Relaxed structures from a DFT study of these cases:
- the reaction SiMe3(NEt2) → SiMe3* + NEt2* (SiMe3(NEt2) = (diethylamino)trimethylsilane) on amorphous Al2O3 with 7.2 OH per nm²
- the reaction O-H* + SiMe3(NEt2) → O-SiMe3* + HNEt2 (SiMe3(NEt2) = (diethylamino)trimethylsilane) on amorphous Al2O3 with 7.2 OH per nm²
- (diethylamino)trimethylsilane adsorbed on amorphous Al2O3 with 7.2 OH per nm²

They can include metastable forms and reference structures, such as a clean host or a free molecule. Learned potentials proposed many of the starting structures, and made any amorphous part.

A slab (Al36C7H33NO61Si), relaxed in r2SCAN+rVV10 with the first 52 atoms held:
139
Lattice="10.3634 0 0 -0.0736 10.699 0 0 0 32.5" pbc="T T F"
H 0.559 4.656 6
H 9.607 0.713 6.198
H 5.632 10.403 6.731
O 0.467 5.129 6.828
O 9.748 10.666 6.761
H 9.216 6.821 7.071
O 5.081 10.394 7.52
H 5.85 3.325 7.611
H 1.074 0.032 7.696
O 8.667 6.339 7.703
O 9.895 2.857 7.856
O 7.309 9.059 7.923
O 7.394 1.112 8.008
O 5.21 2.731 8.013
O 2.407 3.369 8.13
Al 9.449 4.684 8.081
Al 1.776 5.05 8.104
O 2.843 6.349 8.106
Al 8.641 10.293 8.097
O 1.708 0.529 8.281
Al 1.059 2.227 8.485
Al 5.694 1.061 8.626
O 7.882 4.029 8.639
O 9.609 8.793 8.656
Al 8.473 2.212 8.85
Al 5.698 9.097 8.78
Al 8.071 7.672 8.858
O 3.776 9.044 9.201
Al 3.864 3.176 9.336
O 0.419 4.942 9.326
O 9.387 0.712 9.424
Al 3.141 7.388 9.432
O 4.031 1.361 9.509
O 6.329 7.542 9.528
Al 2.936 10.63 9.5
O 5.972 10.427 9.972
Al 6.879 4.149 10.114
O 0.801 2.328 10.245
O 5.134 4.168 10.174
Al 10.305 8.272 10.16
O 1.593 7.613 10.329
O 9.011 7.104 10.36
O 7.605 2.534 10.503
O 2.728 4.054 10.619
Al 0.226 0.58 10.739
O 4.096 6.629 10.674
Al 0.954 4.024 10.782
O 1.936 10.629 10.955
O 7.274 5.504 11.122
Al 5.875 6.843 11.183
O 9.971 9.604 11.252
Al 4.009 4.947 11.604
Al 5.885 10.12 11.642
Al 8.891 5.934 11.702
O 10.054 4.55 11.95
Al 8.013 1.816 12.088
Al 1.989 7.267 12.083
O 9.739 1.322 12.21
O 6.373 8.45 12.198
O 4.386 10.533 12.5
O 6.883 0.555 12.578
O 2.478 5.65 12.569
O 5.234 5.974 12.621
O 0.27 7.422 12.665
Al 2.55 10.395 12.688
O 4.519 3.566 12.758
Al 10.092 9.123 12.897
O 2.734 8.533 13.065
O 7.633 3.124 13.177
O 2.308 1.422 13.321
O 8.613 5.925 13.513
O 0.876 10.223 13.536
Al 0.389 1.202 13.714
Al 3.493 2.587 13.814
Al 6.013 3.335 13.777
Al 9.673 4.357 13.807
Al 7.066 8.513 13.881
Al 5.348 0.238 14.039
O 8.817 8.609 13.962
O 0.309 2.917 14.308
Al 2.269 5.352 14.312
Al 5.13 6.145 14.325
O 5.068 1.916 14.491
O 0.549 5.51 14.538
Al 9.959 7.037 14.459
H 1.24 3.244 14.636
O 2.638 3.738 14.791
O 6.49 7.148 14.813
O 6.618 9.999 14.792
O 9.399 0.922 14.934
O 6.046 4.716 14.913
O 3.493 6.567 14.88
Al 2.85 8.335 14.933
O 3.882 9.988 14.905
Al 7.643 5.627 15.098
O 0.987 8.043 15.181
O 8.655 4.132 15.338
Al 8.02 10.686 15.686
Al 9.129 2.501 15.885
O 8.859 6.738 15.946
H 3.906 10.07 15.874
H 0.823 8.38 16.069
H 8.566 7.581 16.348
O 7.616 1.566 16.421
H 4.367 3.929 16.74
O 3.03 8.601 16.697
O 8.448 9.419 16.806
H 4.437 1.532 17.054
H 6.986 1.755 17.195
O 10.166 2.534 17.264
H 3.021 7.839 17.275
H 0.337 3.314 17.41
H 5.314 0.069 17.5
H 7.46 4.311 17.549
H 8.911 9.67 17.608
C 4.126 4.03 17.799
C 4.847 0.981 17.904
H 3.197 3.486 17.981
H 3.933 5.092 17.985
H 2.936 10.648 18.319
H 6.673 5.629 18.43
N 5.934 1.797 18.488
C 7.006 4.589 18.503
C 3.726 0.576 18.851
Si 5.54 3.488 18.882
H 6.893 0.034 19.029
H 8.647 1.881 19.01
H 3.198 1.45 19.239
H 7.798 4.55 19.252
C 6.7 1.016 19.481
H 4.028 10.697 19.697
C 8.022 1.65 19.876
H 6.1 0.829 20.381
H 7.879 2.57 20.445
H 8.572 0.96 20.52
C 5.064 3.662 20.685
H 4.17 3.079 20.92
H 4.843 4.708 20.91
H 5.857 3.343 21.364

A slab (Al36C7H33NO61Si), relaxed in r2SCAN+rVV10 with the first 52 atoms held:
139
Lattice="10.3634 0 0 -0.0736 10.699 0 0 0 32.5" pbc="T T F"
H 0.559 4.656 6
H 9.607 0.713 6.198
H 5.632 10.403 6.731
O 0.467 5.129 6.828
O 9.748 10.666 6.761
H 9.216 6.821 7.071
O 5.081 10.394 7.52
H 5.85 3.325 7.611
H 1.074 0.032 7.696
O 8.667 6.339 7.703
O 9.895 2.857 7.856
O 7.309 9.059 7.923
O 7.394 1.112 8.008
O 5.21 2.731 8.013
O 2.407 3.369 8.13
Al 9.449 4.684 8.081
Al 1.776 5.05 8.104
O 2.843 6.349 8.106
Al 8.641 10.293 8.097
O 1.708 0.529 8.281
Al 1.059 2.227 8.485
Al 5.694 1.061 8.626
O 7.882 4.029 8.639
O 9.609 8.793 8.656
Al 8.473 2.212 8.85
Al 5.698 9.097 8.78
Al 8.071 7.672 8.858
O 3.776 9.044 9.201
Al 3.864 3.176 9.336
O 0.419 4.942 9.326
O 9.387 0.712 9.424
Al 3.141 7.388 9.432
O 4.031 1.361 9.509
O 6.329 7.542 9.528
Al 2.936 10.63 9.5
O 5.972 10.427 9.972
Al 6.879 4.149 10.114
O 0.801 2.328 10.245
O 5.134 4.168 10.174
Al 10.305 8.272 10.16
O 1.593 7.613 10.329
O 9.011 7.104 10.36
O 7.605 2.534 10.503
O 2.728 4.054 10.619
Al 0.226 0.58 10.739
O 4.096 6.629 10.674
Al 0.954 4.024 10.782
O 1.936 10.629 10.955
O 7.274 5.504 11.122
Al 5.875 6.843 11.183
O 9.971 9.604 11.252
Al 4.009 4.947 11.604
Al 5.884 10.117 11.641
Al 8.893 5.933 11.701
O 10.056 4.547 11.951
Al 8.011 1.814 12.088
Al 1.989 7.267 12.083
O 9.74 1.327 12.208
O 6.371 8.449 12.199
O 4.386 10.529 12.503
O 6.884 0.547 12.58
O 2.48 5.651 12.572
O 5.234 5.974 12.621
O 0.267 7.416 12.657
Al 2.549 10.4 12.688
O 4.51 3.57 12.764
Al 10.095 9.12 12.897
O 2.727 8.538 13.065
O 7.627 3.124 13.171
O 2.313 1.424 13.329
O 8.612 5.919 13.513
O 0.871 10.23 13.537
Al 0.386 1.209 13.713
Al 3.495 2.588 13.83
Al 6.01 3.338 13.771
Al 9.677 4.352 13.809
Al 7.067 8.512 13.881
Al 5.357 0.233 14.037
O 8.816 8.601 13.953
O 0.321 2.918 14.32
Al 2.271 5.355 14.314
Al 5.129 6.148 14.325
O 5.078 1.911 14.48
O 0.55 5.508 14.536
Al 9.952 7.031 14.452
H 1.255 3.249 14.639
O 2.644 3.744 14.81
O 6.49 7.148 14.813
O 6.629 9.998 14.803
O 9.378 0.944 14.919
O 6.042 4.717 14.909
O 3.492 6.575 14.884
Al 2.841 8.34 14.933
O 3.905 9.967 14.917
Al 7.642 5.621 15.095
O 0.974 8.042 15.163
O 8.653 4.124 15.333
Al 8.033 10.686 15.687
Al 9.124 2.505 15.901
O 8.856 6.729 15.945
H 3.921 10.066 15.884
H 0.819 8.374 16.055
H 8.572 7.576 16.343
O 7.618 1.554 16.457
H 4.395 1.617 16.727
O 2.963 8.604 16.705
O 8.519 9.417 16.78
H 7.102 1.711 17.303
O 10.139 2.515 17.297
H 0.515 3.121 17.337
H 6.671 4.098 17.28
H 2.96 7.823 17.258
H 3.065 0.764 17.546
H 9.071 9.66 17.525
C 3.883 1.479 17.682
H 6.086 9.681 17.799
H 3.425 2.439 17.937
H 8.103 4.038 18.323
C 7.029 4.235 18.303
H 6.872 5.279 18.588
H 4.591 9.196 18.58
C 5.488 9.807 18.706
Si 5.041 0.869 19.012
N 6.491 1.88 18.953
H 7.96 0.408 19.061
H 5.193 3.517 19.137
H 8.561 2.034 19.245
C 6.263 3.309 19.237
C 7.745 1.368 19.54
H 6.067 9.4 19.538
H 6.518 3.534 20.28
H 3.175 0.486 20.578
C 4.141 0.993 20.652
H 3.939 2.033 20.921
C 7.737 1.176 21.052
H 7.032 0.398 21.353
H 8.73 0.879 21.395
H 4.694 0.537 21.476
H 7.469 2.093 21.58

A slab (Al36C7H33NO61Si), relaxed in r2SCAN+rVV10 with the first 52 atoms held:
139
Lattice="10.3634 0 0 -0.0736 10.699 0 0 0 32.5" pbc="T T F"
H 0.559 4.656 6
H 9.607 0.713 6.198
H 5.632 10.403 6.731
O 0.467 5.129 6.828
O 9.748 10.666 6.761
H 9.216 6.821 7.071
O 5.081 10.394 7.52
H 5.85 3.325 7.611
H 1.074 0.032 7.696
O 8.667 6.339 7.703
O 9.895 2.857 7.856
O 7.309 9.059 7.923
O 7.394 1.112 8.008
O 5.21 2.731 8.013
O 2.407 3.369 8.13
Al 9.449 4.684 8.081
Al 1.776 5.05 8.104
O 2.843 6.349 8.106
Al 8.641 10.293 8.097
O 1.708 0.529 8.281
Al 1.059 2.227 8.485
Al 5.694 1.061 8.626
O 7.882 4.029 8.639
O 9.609 8.793 8.656
Al 8.473 2.212 8.85
Al 5.698 9.097 8.78
Al 8.071 7.672 8.858
O 3.776 9.044 9.201
Al 3.864 3.176 9.336
O 0.419 4.942 9.326
O 9.387 0.712 9.424
Al 3.141 7.388 9.432
O 4.031 1.361 9.509
O 6.329 7.542 9.528
Al 2.936 10.63 9.5
O 5.972 10.427 9.972
Al 6.879 4.149 10.114
O 0.801 2.328 10.245
O 5.134 4.168 10.174
Al 10.305 8.272 10.16
O 1.593 7.613 10.329
O 9.011 7.104 10.36
O 7.605 2.534 10.503
O 2.728 4.054 10.619
Al 0.226 0.58 10.739
O 4.096 6.629 10.674
Al 0.954 4.024 10.782
O 1.936 10.629 10.955
O 7.274 5.504 11.122
Al 5.875 6.843 11.183
O 9.971 9.604 11.252
Al 4.009 4.947 11.604
Al 5.893 10.125 11.644
Al 8.891 5.933 11.701
O 10.053 4.547 11.953
Al 8.022 1.816 12.086
Al 1.986 7.27 12.083
O 9.748 1.325 12.216
O 6.37 8.444 12.188
O 4.391 10.53 12.504
O 6.902 0.551 12.573
O 2.477 5.655 12.57
O 5.235 5.969 12.618
O 0.265 7.425 12.669
Al 2.552 10.393 12.691
O 4.525 3.562 12.759
Al 10.087 9.126 12.897
O 2.734 8.532 13.064
O 7.647 3.122 13.186
O 2.306 1.422 13.323
O 8.606 5.927 13.513
O 0.878 10.217 13.536
Al 0.4 1.198 13.719
Al 3.494 2.587 13.817
Al 6.018 3.325 13.778
Al 9.662 4.353 13.81
Al 7.057 8.495 13.866
O 8.808 8.617 13.961
Al 5.326 0.226 14.057
O 0.293 2.909 14.343
Al 2.26 5.364 14.313
Al 5.126 6.133 14.319
O 5.069 1.91 14.49
O 0.537 5.505 14.535
Al 9.955 7.037 14.46
H 1.236 3.252 14.644
O 2.622 3.743 14.764
O 6.483 7.139 14.809
O 6.599 9.973 14.777
O 9.414 0.903 14.945
O 6.043 4.708 14.915
O 3.497 6.573 14.881
Al 2.833 8.336 14.934
O 3.847 10.002 14.908
Al 7.637 5.629 15.1
O 0.982 8.029 15.184
O 8.647 4.139 15.352
Al 8.025 10.641 15.642
Al 9.124 2.497 15.857
O 8.85 6.744 15.948
H 3.787 10.12 15.874
H 0.928 8.166 16.141
O 7.552 1.553 16.282
H 8.559 7.595 16.34
H 2.25 1.996 16.705
O 2.917 8.588 16.711
O 8.429 9.411 16.8
H 6.948 1.808 16.986
H 3.962 1.724 17.068
H 1.679 4.168 17.057
H 5.969 3.489 17.21
H 3.425 7.979 17.247
O 10.044 2.472 17.31
H 2.627 5.606 17.333
H 4.866 6.344 17.328
C 2.948 1.67 17.476
H 9.018 9.645 17.52
H 2.713 0.63 17.722
H 10.222 3.299 17.756
C 2.152 4.763 17.844
H 0.292 5.81 18.238
C 6.036 3.412 18.3
C 4.973 6.272 18.414
N 3.174 3.955 18.49
H 5.847 2.377 18.604
H 7.047 3.679 18.62
C 2.82 2.556 18.714
H 5.978 6.615 18.671
C 1.086 5.303 18.796
H 4.269 6.967 18.88
Si 4.706 4.523 19.024
H 1.794 2.482 19.094
H 0.633 4.5 19.385
H 3.461 2.158 19.51
H 1.52 6.014 19.503
C 4.874 4.492 20.889
H 5.873 4.806 21.203
H 4.706 3.49 21.291
H 4.148 5.16 21.358

A slab (Al36C7H33NO61Si), relaxed in r2SCAN+rVV10 with the first 52 atoms held:
139
Lattice="10.3634 0 0 -0.0736 10.699 0 0 0 32.5" pbc="T T F"
H 0.559 4.656 6
H 9.607 0.713 6.198
H 5.632 10.403 6.731
O 0.467 5.129 6.828
O 9.748 10.666 6.761
H 9.216 6.821 7.071
O 5.081 10.394 7.52
H 5.85 3.325 7.611
H 1.074 0.032 7.696
O 8.667 6.339 7.703
O 9.895 2.857 7.856
O 7.309 9.059 7.923
O 7.394 1.112 8.008
O 5.21 2.731 8.013
O 2.407 3.369 8.13
Al 9.449 4.684 8.081
Al 1.776 5.05 8.104
O 2.843 6.349 8.106
Al 8.641 10.293 8.097
O 1.708 0.529 8.281
Al 1.059 2.227 8.485
Al 5.694 1.061 8.626
O 7.882 4.029 8.639
O 9.609 8.793 8.656
Al 8.473 2.212 8.85
Al 5.698 9.097 8.78
Al 8.071 7.672 8.858
O 3.776 9.044 9.201
Al 3.864 3.176 9.336
O 0.419 4.942 9.326
O 9.387 0.712 9.424
Al 3.141 7.388 9.432
O 4.031 1.361 9.509
O 6.329 7.542 9.528
Al 2.936 10.63 9.5
O 5.972 10.427 9.972
Al 6.879 4.149 10.114
O 0.801 2.328 10.245
O 5.134 4.168 10.174
Al 10.305 8.272 10.16
O 1.593 7.613 10.329
O 9.011 7.104 10.36
O 7.605 2.534 10.503
O 2.728 4.054 10.619
Al 0.226 0.58 10.739
O 4.096 6.629 10.674
Al 0.954 4.024 10.782
O 1.936 10.629 10.955
O 7.274 5.504 11.122
Al 5.875 6.843 11.183
O 9.971 9.604 11.252
Al 4.009 4.947 11.604
Al 5.89 10.124 11.645
Al 8.889 5.935 11.705
O 10.05 4.546 11.95
Al 8.024 1.814 12.084
Al 1.99 7.267 12.082
O 9.75 1.324 12.213
O 6.371 8.449 12.195
O 4.39 10.532 12.511
O 6.897 0.553 12.575
O 2.473 5.647 12.562
O 5.233 5.971 12.62
O 0.269 7.424 12.667
Al 2.55 10.393 12.688
O 4.52 3.558 12.755
Al 10.089 9.125 12.897
O 2.736 8.533 13.062
O 7.656 3.125 13.178
O 2.312 1.421 13.33
O 8.607 5.926 13.518
O 0.877 10.22 13.535
Al 0.399 1.2 13.718
Al 3.5 2.585 13.825
Al 6.024 3.331 13.759
Al 9.652 4.352 13.804
Al 7.062 8.499 13.876
O 8.812 8.619 13.96
Al 5.337 0.225 14.057
O 0.3 2.913 14.335
Al 2.265 5.35 14.304
Al 5.134 6.13 14.328
O 5.082 1.911 14.491
O 0.544 5.497 14.526
Al 9.967 7.031 14.454
H 1.236 3.249 14.647
O 2.635 3.736 14.794
O 6.488 7.142 14.818
O 6.618 9.988 14.793
O 9.403 0.923 14.936
O 6.052 4.702 14.893
O 3.495 6.558 14.864
Al 2.851 8.319 14.929
O 3.884 9.977 14.926
Al 7.64 5.628 15.129
O 0.997 8.029 15.179
O 8.653 4.134 15.353
Al 8.044 10.653 15.656
Al 9.17 2.514 15.876
O 8.879 6.753 15.939
H 3.9 10.019 15.9
H 0.916 8.188 16.129
H 8.598 7.603 16.338
O 7.618 1.559 16.381
O 3.012 8.529 16.705
O 8.492 9.42 16.792
H 4.622 2.903 16.87
H 6.906 1.8 16.976
H 2.246 4.906 17.132
H 3.319 7.763 17.191
O 10.15 2.514 17.288
H 0.424 3.219 17.405
H 6.484 4.176 17.381
H 7.091 5.826 17.421
H 5.669 8.021 17.399
H 9.029 9.672 17.545
C 4.396 2.754 17.928
H 3.528 2.091 17.988
C 6.6 5.046 18.029
C 2.357 5.024 18.212
H 5.231 2.237 18.413
N 5.273 5.516 18.391
H 7.071 7.763 18.438
C 5.991 7.913 18.438
H 2.202 6.078 18.457
H 1.553 4.469 18.704
H 8.49 4.329 18.791
Si 4.016 4.373 18.785
H 5.796 8.855 18.954
C 5.255 6.779 19.136
C 7.543 4.709 19.18
H 4.206 7.064 19.276
H 7.106 3.941 19.823
H 7.753 5.584 19.798
H 5.667 6.657 20.151
C 3.897 4.084 20.634
H 3.108 3.364 20.866
H 4.832 3.698 21.047
H 3.659 5.008 21.168

A slab (Al36C7H33NO61Si), relaxed in r2SCAN+rVV10 with the first 52 atoms held:
139
Lattice="10.3634 0 0 -0.0736 10.699 0 0 0 32.5" pbc="T T F"
H 0.559 4.656 6
H 9.607 0.713 6.198
H 5.632 10.403 6.731
O 0.467 5.129 6.828
O 9.748 10.666 6.761
H 9.216 6.821 7.071
O 5.081 10.394 7.52
H 5.85 3.325 7.611
H 1.074 0.032 7.696
O 8.667 6.339 7.703
O 9.895 2.857 7.856
O 7.309 9.059 7.923
O 7.394 1.112 8.008
O 5.21 2.731 8.013
O 2.407 3.369 8.13
Al 9.449 4.684 8.081
Al 1.776 5.05 8.104
O 2.843 6.349 8.106
Al 8.641 10.293 8.097
O 1.708 0.529 8.281
Al 1.059 2.227 8.485
Al 5.694 1.061 8.626
O 7.882 4.029 8.639
O 9.609 8.793 8.656
Al 8.473 2.212 8.85
Al 5.698 9.097 8.78
Al 8.071 7.672 8.858
O 3.776 9.044 9.201
Al 3.864 3.176 9.336
O 0.419 4.942 9.326
O 9.387 0.712 9.424
Al 3.141 7.388 9.432
O 4.031 1.361 9.509
O 6.329 7.542 9.528
Al 2.936 10.63 9.5
O 5.972 10.427 9.972
Al 6.879 4.149 10.114
O 0.801 2.328 10.245
O 5.134 4.168 10.174
Al 10.305 8.272 10.16
O 1.593 7.613 10.329
O 9.011 7.104 10.36
O 7.605 2.534 10.503
O 2.728 4.054 10.619
Al 0.226 0.58 10.739
O 4.096 6.629 10.674
Al 0.954 4.024 10.782
O 1.936 10.629 10.955
O 7.274 5.504 11.122
Al 5.875 6.843 11.183
O 9.971 9.604 11.252
Al 4.009 4.947 11.604
Al 5.883 10.119 11.641
Al 8.893 5.934 11.699
O 10.054 4.551 11.948
Al 8.014 1.815 12.088
Al 1.99 7.265 12.084
O 9.739 1.321 12.213
O 6.373 8.45 12.196
O 4.385 10.53 12.501
O 6.883 0.553 12.578
O 2.48 5.648 12.572
O 5.236 5.973 12.62
O 0.269 7.418 12.661
Al 2.549 10.398 12.688
O 4.516 3.567 12.76
Al 10.096 9.121 12.897
O 2.727 8.536 13.066
O 7.638 3.125 13.178
O 2.316 1.419 13.335
O 8.615 5.923 13.511
O 0.871 10.228 13.54
Al 0.388 1.208 13.72
Al 3.499 2.588 13.83
Al 6.014 3.334 13.77
Al 9.676 4.357 13.806
Al 7.069 8.512 13.877
Al 5.356 0.234 14.036
O 8.818 8.604 13.956
O 0.321 2.926 14.29
Al 2.273 5.348 14.316
Al 5.129 6.148 14.321
O 5.082 1.912 14.482
O 0.553 5.511 14.538
Al 9.961 7.036 14.458
H 1.234 3.245 14.646
O 2.662 3.745 14.817
O 6.491 7.148 14.808
O 6.629 9.997 14.792
O 9.39 0.946 14.944
O 6.049 4.717 14.906
O 3.494 6.571 14.879
Al 2.848 8.333 14.936
O 3.917 9.958 14.913
Al 7.642 5.632 15.086
O 0.981 8.045 15.177
O 8.655 4.137 15.344
Al 8.024 10.69 15.682
Al 9.102 2.508 15.901
O 8.856 6.735 15.945
H 3.959 10.005 15.885
H 0.807 8.412 16.052
H 8.574 7.584 16.343
O 7.576 1.569 16.414
O 3.012 8.6 16.701
O 8.521 9.424 16.772
H 4.01 2.757 16.939
H 4.196 1.031 16.995
H 6.815 1.819 17.017
H 4.876 4.894 17.018
O 10.191 2.495 17.236
H 2.986 7.835 17.274
H 0.2 3.326 17.532
H 6.07 10.191 17.55
C 4.169 1.924 17.625
H 8.954 9.679 17.588
H 7.875 4.379 17.759
H 2.063 1.694 18.035
C 4.764 4.968 18.101
N 5.501 2.094 18.243
H 3.701 4.874 18.334
H 5.087 5.968 18.405
H 4.545 10.037 18.417
C 5.599 10.292 18.529
C 2.996 1.817 18.59
C 7.613 4.108 18.785
Si 5.807 3.686 18.97
C 5.879 0.973 19.134
H 8.273 3.285 19.068
H 2.901 2.719 19.201
H 6.054 9.542 19.178
H 3.098 0.966 19.265
H 6.938 1.106 19.383
H 7.86 4.964 19.419
H 5.33 1.019 20.085
C 5.41 3.688 20.803
H 4.392 3.355 21.015
H 5.515 4.703 21.195
H 6.094 3.051 21.369

A slab (Al36C7H33NO61Si), relaxed in r2SCAN+rVV10 with the first 52 atoms held:
139
Lattice="10.3634 0 0 -0.0736 10.699 0 0 0 32.5" pbc="T T F"
H 0.559 4.656 6
H 9.607 0.713 6.198
H 5.632 10.403 6.731
O 0.467 5.129 6.828
O 9.748 10.666 6.761
H 9.216 6.821 7.071
O 5.081 10.394 7.52
H 5.85 3.325 7.611
H 1.074 0.032 7.696
O 8.667 6.339 7.703
O 9.895 2.857 7.856
O 7.309 9.059 7.923
O 7.394 1.112 8.008
O 5.21 2.731 8.013
O 2.407 3.369 8.13
Al 9.449 4.684 8.081
Al 1.776 5.05 8.104
O 2.843 6.349 8.106
Al 8.641 10.293 8.097
O 1.708 0.529 8.281
Al 1.059 2.227 8.485
Al 5.694 1.061 8.626
O 7.882 4.029 8.639
O 9.609 8.793 8.656
Al 8.473 2.212 8.85
Al 5.698 9.097 8.78
Al 8.071 7.672 8.858
O 3.776 9.044 9.201
Al 3.864 3.176 9.336
O 0.419 4.942 9.326
O 9.387 0.712 9.424
Al 3.141 7.388 9.432
O 4.031 1.361 9.509
O 6.329 7.542 9.528
Al 2.936 10.63 9.5
O 5.972 10.427 9.972
Al 6.879 4.149 10.114
O 0.801 2.328 10.245
O 5.134 4.168 10.174
Al 10.305 8.272 10.16
O 1.593 7.613 10.329
O 9.011 7.104 10.36
O 7.605 2.534 10.503
O 2.728 4.054 10.619
Al 0.226 0.58 10.739
O 4.096 6.629 10.674
Al 0.954 4.024 10.782
O 1.936 10.629 10.955
O 7.274 5.504 11.122
Al 5.875 6.843 11.183
O 9.971 9.604 11.252
Al 4.009 4.947 11.604
Al 5.88 10.121 11.642
Al 8.893 5.929 11.711
O 10.067 4.554 11.958
Al 8.011 1.817 12.092
Al 1.992 7.275 12.079
O 9.729 1.311 12.206
O 6.366 8.451 12.195
O 4.382 10.544 12.502
O 6.872 0.557 12.584
O 2.479 5.65 12.567
O 5.237 5.972 12.617
O 0.28 7.43 12.664
Al 2.546 10.4 12.684
O 4.493 3.597 12.801
Al 10.102 9.137 12.901
O 2.749 8.533 13.063
O 7.619 3.123 13.178
O 2.302 1.441 13.303
O 8.621 5.924 13.523
O 0.892 10.239 13.522
Al 0.376 1.225 13.723
Al 3.509 2.549 13.796
Al 6.019 3.344 13.793
Al 9.693 4.345 13.838
Al 7.074 8.508 13.873
O 8.821 8.613 13.949
Al 5.364 0.23 14.039
Al 2.257 5.395 14.299
Al 5.148 6.152 14.319
O 0.214 2.888 14.366
Al 9.956 7.044 14.447
O 5.066 1.912 14.49
O 0.559 5.521 14.55
O 2.587 3.714 14.805
O 6.5 7.149 14.811
O 6.622 9.984 14.791
H 1.629 3.34 14.856
O 6.032 4.718 14.923
O 3.502 6.557 14.869
Al 2.852 8.348 14.932
O 3.893 9.993 14.913
O 9.44 0.832 14.963
Al 7.651 5.634 15.14
O 0.991 8.052 15.162
O 8.65 4.159 15.377
Al 8.028 10.664 15.683
Al 9.252 2.509 15.786
O 8.881 6.777 15.939
H 3.909 10.076 15.882
H 0.829 8.38 16.055
O 7.597 1.605 16.267
H 8.589 7.62 16.345
O 3.024 8.595 16.687
H 6.881 1.884 16.841
O 8.417 9.425 16.844
H 5.07 2.981 16.885
H 3.318 5.633 17.141
O 10.198 2.434 17.233
H 2.905 7.852 17.279
H 6.887 5.873 17.362
H 8.977 9.678 17.581
H 6.905 4.136 17.665
H 3.883 2.098 17.836
H 2.13 4.531 17.848
C 4.772 2.73 17.906
H 10.128 3.124 17.89
C 2.972 5.191 18.079
H 9.095 5.153 18.109
H 5.019 7.708 18.13
C 6.948 5.104 18.165
H 5.557 2.142 18.394
H 6.744 7.873 18.445
H 2.596 5.996 18.719
C 8.3 5.253 18.849
Si 4.373 4.258 18.91
C 5.771 7.735 18.922
N 5.807 5.223 19.047
H 8.413 6.234 19.313
H 5.583 8.62 19.533
H 8.419 4.494 19.625
C 5.721 6.48 19.789
H 4.782 6.472 20.35
H 2.874 3.148 20.529
H 6.516 6.528 20.545
C 3.791 3.739 20.609
H 4.544 3.129 21.113
H 3.571 4.593 21.252

A slab (Al36C3H22O61Si), relaxed in r2SCAN+rVV10 with the first 52 atoms held:
123
Lattice="10.3634 0 0 -0.0736 10.699 0 0 0 32.5" pbc="T T F"
H 0.559 4.656 6
H 9.607 0.713 6.198
H 5.632 10.403 6.731
O 0.467 5.129 6.828
O 9.748 10.666 6.761
H 9.216 6.821 7.071
O 5.081 10.394 7.52
H 5.85 3.325 7.611
H 1.074 0.032 7.696
O 8.667 6.339 7.703
O 9.895 2.857 7.856
O 7.309 9.059 7.923
O 7.394 1.112 8.008
O 5.21 2.731 8.013
O 2.407 3.369 8.13
Al 9.449 4.684 8.081
Al 1.776 5.05 8.104
O 2.843 6.349 8.106
Al 8.641 10.293 8.097
O 1.708 0.529 8.281
Al 1.059 2.227 8.485
Al 5.694 1.061 8.626
O 7.882 4.029 8.639
O 9.609 8.793 8.656
Al 8.473 2.212 8.85
Al 5.698 9.097 8.78
Al 8.071 7.672 8.858
O 3.776 9.044 9.201
Al 3.864 3.176 9.336
O 0.419 4.942 9.326
O 9.387 0.712 9.424
Al 3.141 7.388 9.432
O 4.031 1.361 9.509
O 6.329 7.542 9.528
Al 2.936 10.63 9.5
O 5.972 10.427 9.972
Al 6.879 4.149 10.114
O 0.801 2.328 10.245
O 5.134 4.168 10.174
Al 10.305 8.272 10.16
O 1.593 7.613 10.329
O 9.011 7.104 10.36
O 7.605 2.534 10.503
O 2.728 4.054 10.619
Al 0.226 0.58 10.739
O 4.096 6.629 10.674
Al 0.954 4.024 10.782
O 1.936 10.629 10.955
O 7.274 5.504 11.122
Al 5.875 6.843 11.183
O 9.971 9.604 11.252
Al 4.009 4.947 11.604
Al 5.887 10.12 11.642
Al 8.893 5.933 11.702
O 10.054 4.545 11.953
Al 8.014 1.815 12.086
Al 1.986 7.266 12.084
O 9.743 1.331 12.207
O 6.372 8.45 12.197
O 4.389 10.534 12.5
O 6.891 0.549 12.576
O 2.475 5.648 12.57
O 5.233 5.972 12.62
O 0.263 7.417 12.662
Al 2.553 10.395 12.691
O 4.509 3.568 12.761
Al 10.093 9.12 12.898
O 2.729 8.533 13.065
O 7.628 3.125 13.171
O 2.308 1.427 13.32
O 8.61 5.918 13.515
O 0.874 10.226 13.536
Al 0.394 1.207 13.706
Al 3.493 2.588 13.826
Al 6.008 3.34 13.767
Al 9.669 4.351 13.811
Al 7.063 8.513 13.88
Al 5.344 0.235 14.044
O 8.814 8.611 13.963
O 0.309 2.913 14.337
Al 2.266 5.352 14.313
Al 5.126 6.149 14.323
O 5.076 1.916 14.486
O 0.545 5.505 14.537
Al 9.954 7.031 14.46
H 1.249 3.247 14.651
O 2.632 3.738 14.803
O 6.488 7.148 14.809
O 6.624 10.004 14.797
O 9.38 0.932 14.907
O 6.039 4.718 14.906
O 3.488 6.569 14.879
Al 2.844 8.337 14.938
O 3.875 9.996 14.901
Al 7.637 5.618 15.097
O 0.976 8.04 15.177
O 8.641 4.114 15.338
Al 8.049 10.662 15.673
Al 9.154 2.494 15.881
O 8.852 6.724 15.945
H 3.878 10.092 15.87
H 0.802 8.398 16.056
H 8.572 7.569 16.353
O 7.648 1.518 16.516
O 3.02 8.618 16.691
O 8.518 9.399 16.775
H 4.549 1.339 17.011
O 10.133 2.505 17.295
H 5.987 4.005 17.323
H 2.998 7.877 17.295
H 0.431 3.184 17.419
H 5.242 10.519 17.545
H 8.946 9.653 17.594
C 5.168 0.879 17.784
Si 6.798 1.764 17.949
C 6.574 3.598 18.149
H 7.541 4.107 18.18
H 4.608 0.912 18.722
H 6.051 3.823 19.081
C 7.791 1.047 19.35
H 8.814 1.427 19.312
H 7.743 10.655 19.307
H 7.357 1.322 20.314
